Relaxed surfaces of CuPtAu6 (Fm-3m)

Miller indices refer to the conventional cell with roughly a = 8.1 Å. A slab's termination, or an adsorbate's site, needn't be the most stable one. Unless it was free, the lattice is the bulk crystal's, which may come from another functional.

A (111) slab (18 Au, 3 Cu and 3 Pt atoms), relaxed in r2SCAN with the first 8 atoms held:
24
Lattice="5.7233 0 0 -2.8617 4.9565 0 0 0 25.9027" pbc="T T F"
Au 0 1.652 11.783
Pt 2.862 1.652 11.783
Au -1.431 4.13 11.783
Au 1.431 4.13 11.783
Au 1.431 0.826 14.12
Au 4.292 0.826 14.12
Cu 0 3.304 14.12
Au 2.862 3.304 14.12
Au 1.413 0.816 7.076
Au 4.311 0.816 7.076
Au 2.862 3.325 7.076
Pt 0 3.304 7.209
Cu 0 0 9.412
Au 2.862 0.013 9.451
Au 1.442 2.472 9.451
Au 4.281 2.472 9.451
Pt 0 0 16.46
Au -1.423 2.483 16.457
Au 1.423 2.483 16.457
Au 0 4.947 16.457
Cu 2.862 1.652 18.645
Au 0 1.649 18.856
Au -1.434 4.132 18.856
Au 1.434 4.132 18.856

A (110) slab (24 Au, 4 Cu and 4 Pt atoms), relaxed in r2SCAN:
32
Lattice="5.7233 0 0 0 8.094 0 0 0 25.6667" pbc="T T F"
Au 1.391 1.983 7.272
Au 4.332 1.983 7.272
Au 2.862 4.069 8.534
Au 2.862 8.09 8.478
Pt 0 3.974 8.641
Cu 0 0.128 8.672
Au 1.408 6.111 9.741
Au 4.315 6.111 9.741
Au 1.463 2.038 10.097
Au 4.26 2.038 10.097
Au 0 4.081 11.42
Cu 2.862 4.092 11.375
Au 0 8.04 11.407
Pt 2.862 8.045 11.395
Au 1.449 6.031 12.761
Au 4.275 6.031 12.761
Au 1.413 1.984 12.906
Au 4.31 1.984 12.906
Au 2.862 0.034 14.247
Cu 0 0.045 14.292
Pt 0 3.998 14.272
Au 2.862 3.993 14.259
Au 1.399 6.085 15.57
Au 4.325 6.085 15.57
Au 1.453 2.064 15.926
Au 4.27 2.064 15.926
Cu 2.862 4.175 16.995
Pt 2.862 8.021 17.026
Au 0 0.022 17.133
Au 0 4.043 17.189
Au 1.471 6.03 18.395
Au 4.253 6.03 18.395

A (331) slab (36 Au, 6 Cu and 6 Pt atoms), relaxed in r2SCAN with the first 16 atoms held:
48
Lattice="5.7233 0 0 2.8617 12.4737 0 0 0 24.4329" pbc="T T F"
Au 1.431 2.954 10.824
Au 4.292 2.954 10.824
Au 2.862 9.191 10.824
Cu 5.723 9.191 10.824
Au 2.862 5.252 11.752
Pt 5.723 5.252 11.752
Au 4.292 11.489 11.752
Au 7.154 11.489 11.752
Au 2.862 1.313 12.681
Cu 5.723 1.313 12.681
Au 4.292 7.55 12.681
Au 7.154 7.55 12.681
Au 1.431 3.611 13.609
Au 4.292 3.611 13.609
Pt 2.862 9.848 13.609
Au 5.723 9.848 13.609
Au 1.475 6.206 7.19
Au 4.248 6.206 7.19
Au 2.862 0.13 7.268
Cu 5.723 0.18 7.475
Au 1.438 2.39 7.944
Au 4.285 2.39 7.944
Au 5.723 8.515 8.002
Pt 2.862 8.448 8.124
Au 4.277 10.766 8.801
Au 7.17 10.766 8.801
Cu 2.862 4.543 8.875
Au 5.723 4.552 8.889
Pt 2.862 0.628 9.941
Au 4.314 6.865 9.928
Au 7.133 6.865 9.928
Au 5.723 0.658 9.983
Cu 2.862 5.901 14.414
Au 5.723 5.919 14.456
Au 4.268 12.189 14.492
Au 7.178 12.189 14.492
Pt 2.862 1.983 15.48
Au 5.723 1.989 15.534
Au 4.313 8.39 15.636
Au 7.134 8.39 15.636
Cu 5.723 10.644 16.265
Au 1.446 4.158 16.494
Au 4.278 4.158 16.494
Au 2.862 10.568 16.497
Pt 5.723 6.448 17.02
Au 2.862 6.459 16.977
Au 1.484 0.27 17.267
Au 4.24 0.27 17.267

A (211) slab (42 Au, 7 Cu and 7 Pt atoms), relaxed in r2SCAN with the first 20 atoms held:
56
Lattice="5.7233 0 0 0 14.0192 0 0 0 25.7853" pbc="T T F"
Cu 0 0 11.24
Au 2.862 0 11.24
Pt 0 7.01 11.24
Au 2.862 7.01 11.24
Au 1.431 4.673 12.067
Au 4.292 4.673 12.067
Au 1.431 11.683 12.067
Au 4.292 11.683 12.067
Au 0 2.337 12.893
Pt 2.862 2.337 12.893
Au 0 9.346 12.893
Cu 2.862 9.346 12.893
Au 1.431 0 13.719
Au 4.292 0 13.719
Au 1.431 7.01 13.719
Au 4.292 7.01 13.719
Cu 0 4.673 14.545
Au 2.862 4.673 14.545
Pt 0 11.683 14.545
Au 2.862 11.683 14.545
Au 1.485 4.419 7.374
Au 4.238 4.419 7.374
Au 2.862 2.06 7.881
Au 2.862 9.358 8.03
Pt 0 2.165 8.08
Cu 0 9.16 8.256
Au 1.446 6.972 8.57
Au 4.277 6.972 8.57
Au 1.403 13.876 8.742
Au 4.321 13.876 8.742
Au 0 11.582 9.4
Pt 2.862 11.662 9.601
Au 0 4.733 9.659
Cu 2.862 4.771 9.661
Au 1.447 2.314 10.431
Au 4.276 2.314 10.431
Au 1.441 9.337 10.457
Au 4.282 9.337 10.457
Au 1.441 2.35 15.329
Au 4.282 2.35 15.329
Au 1.44 9.342 15.367
Au 4.283 9.342 15.367
Au 0 6.884 16.127
Cu 2.862 0.001 16.203
Pt 2.862 6.962 16.161
Au 0 0.032 16.353
Au 1.426 11.806 17.062
Au 4.297 11.806 17.062
Au 1.453 4.718 17.211
Au 4.271 4.718 17.211
Pt 0 2.432 17.644
Cu 0 9.55 17.686
Au 2.862 2.237 17.757
Au 2.862 9.649 17.919
Au 1.399 7.403 18.486
Au 4.324 7.403 18.486
